Relaxed structures: Fd-3m MgCu2(100) on Fm-3m CaO(100)

1 cell of MgCu2(100) on 2 of CaO(100), with [01-1] along [001]; the film is strained by −2.3% and −2.3% in the plane and +2.4% along its normal. The learned potential PET-MAD placed the film on the substrate, for up to three pairs of terminations. DFT then relaxed up to 6 Å on each side of the interface, with the rest of the substrate held and the rest of the film rigid, and the same atoms of each slab alone.

The interface (16 Ca, 14 Cu, 7 Mg and 16 O atoms), relaxed in r2SCAN+rVV10:
53
Lattice="3.3892 3.3892 0 -3.3892 3.3892 0 0 0 43.2" pbc="T T F"
O -0.001 3.386 6.606
Ca -1.694 5.081 6.575
Ca 1.695 5.081 6.575
O -0.001 6.775 6.606
Ca -3.388 3.388 8.941
Ca 0.001 3.388 8.941
O 1.694 1.694 8.951
O 1.694 5.084 8.951
O 0 0 11.333
Ca -1.695 1.695 11.333
Ca 1.695 1.695 11.333
O 0 3.389 11.333
Ca 0 0 13.729
O -1.695 1.695 13.729
O 1.695 1.695 13.729
Ca 0 3.389 13.729
O 0 0 16.126
Ca -1.695 1.695 16.126
Ca 1.695 1.695 16.126
O 0 3.389 16.126
Ca 0 0 18.522
O -1.695 1.695 18.522
O 1.695 1.695 18.522
Ca 0 3.389 18.522
Ca -1.694 1.694 20.887
O -3.388 3.389 20.919
O 0.001 3.389 20.91
Ca -1.694 5.083 20.904
O -1.693 1.694 23.11
Ca -3.387 3.388 23.312
Ca 0.002 3.388 23.293
O -1.692 5.082 23.441
Mg -1.69 5.082 25.473
Cu -0.861 2.519 26.286
Cu 0.873 4.253 26.286
Mg -3.383 3.386 27.183
Cu 0.857 2.536 28.032
Cu -0.843 4.236 28.031
Mg -1.688 1.691 28.942
Cu -2.536 4.232 29.811
Cu -0.839 5.929 29.811
Mg 0.007 3.386 30.69
Cu -0.84 0.844 31.587
Cu -2.534 2.538 31.587
Mg -1.688 5.079 32.444
Cu -0.842 2.538 33.338
Cu 0.855 4.236 33.337
Mg -3.383 3.386 34.206
Cu 0.85 2.542 35.077
Cu -0.839 4.231 35.078
Mg -1.691 1.694 36.069
Cu -2.557 4.215 36.743
Cu -0.818 5.954 36.742

The strained slab of Fd-3m MgCu2(100) alone (14 Cu and 7 Mg atoms), relaxed in r2SCAN+rVV10:
21
Lattice="3.3892 3.3892 0 -3.3892 3.3892 0 0 0 25.6" pbc="T T F"
Mg -1.686 5.077 7.155
Cu -0.855 2.518 7.959
Cu 0.874 4.247 7.959
Mg -3.38 3.382 8.841
Cu 0.858 2.534 9.709
Cu -0.839 4.232 9.708
Mg -1.685 1.689 10.6
Cu -2.533 4.229 11.483
Cu -0.837 5.926 11.484
Mg 0.01 3.383 12.37
Cu -0.837 0.841 13.256
Cu -2.532 2.536 13.256
Mg -1.686 5.077 14.114
Cu -0.839 2.536 15.007
Cu 0.858 4.234 15.007
Mg -3.38 3.383 15.875
Cu 0.853 2.539 16.747
Cu -0.836 4.229 16.748
Mg -1.688 1.692 17.738
Cu -2.554 4.212 18.413
Cu -0.815 5.951 18.411

The interface (16 Ca, 14 Cu, 7 Mg and 16 O atoms), relaxed in r2SCAN+rVV10:
53
Lattice="3.3892 3.3892 0 -3.3892 3.3892 0 0 0 44.8" pbc="T T F"
Ca -1.694 5.081 7.24
Ca 1.695 5.081 7.24
O -0.001 3.386 7.271
O -0.001 6.775 7.271
O 1.694 1.694 9.616
Ca -3.388 3.388 9.606
Ca 0.001 3.388 9.606
O 1.694 5.084 9.616
O 0 0 11.998
Ca -1.695 1.695 11.998
Ca 1.695 1.695 11.998
O 0 3.389 11.998
Ca 0 0 14.394
O -1.695 1.695 14.394
O 1.695 1.695 14.394
Ca 0 3.389 14.394
O 0 0 16.791
Ca -1.695 1.695 16.791
Ca 1.695 1.695 16.791
O 0 3.389 16.791
Ca 0 0 19.187
O -1.695 1.695 19.187
O 1.695 1.695 19.187
Ca 0 3.389 19.187
Ca 1.7 1.699 21.571
O -3.383 3.394 21.596
O -0.002 3.386 21.562
Ca 1.692 5.08 21.57
Ca -0.01 3.378 23.905
O -1.683 5.093 23.854
Ca -3.369 3.407 24.015
O 1.678 5.065 23.982
Cu 1.507 4.887 26.01
Cu -0.168 3.199 26.659
Mg -1.248 5.509 26.989
Cu -0.434 1.225 27.972
Cu -2.14 2.933 27.978
Mg 0.474 3.842 28.989
Cu -2.113 4.645 29.757
Cu -0.414 6.344 29.784
Mg -1.239 2.13 30.666
Cu 1.286 2.96 31.569
Cu -0.409 4.655 31.569
Mg -2.952 3.807 32.427
Cu -0.411 2.958 33.315
Cu 1.286 4.657 33.314
Mg -1.259 5.502 34.18
Cu -0.413 1.263 35.077
Cu -2.11 2.963 35.071
Mg 0.433 3.806 35.922
Cu -2.096 4.665 36.827
Cu -0.422 6.338 36.83
Mg -1.265 2.109 37.625

The strained slab of Fd-3m MgCu2(100) alone (14 Cu and 7 Mg atoms), relaxed in r2SCAN+rVV10:
21
Lattice="3.3892 3.3892 0 -3.3892 3.3892 0 0 0 25.6" pbc="T T F"
Cu -0.392 2.975 7.156
Cu 1.26 4.627 7.155
Mg -1.26 5.496 7.74
Cu -0.404 1.25 8.817
Cu -2.117 2.963 8.817
Mg 0.434 3.801 9.657
Cu -2.105 4.651 10.57
Cu -0.416 6.34 10.57
Mg -1.26 2.106 11.44
Cu 1.282 2.953 12.354
Cu -0.413 4.648 12.354
Mg -2.956 3.8 13.212
Cu -0.415 2.951 14.1
Cu 1.282 4.65 14.099
Mg -1.263 5.495 14.964
Cu -0.417 1.256 15.862
Cu -2.114 2.956 15.856
Mg 0.429 3.799 16.707
Cu -2.1 4.658 17.612
Cu -0.426 6.332 17.614
Mg -1.269 2.102 18.409
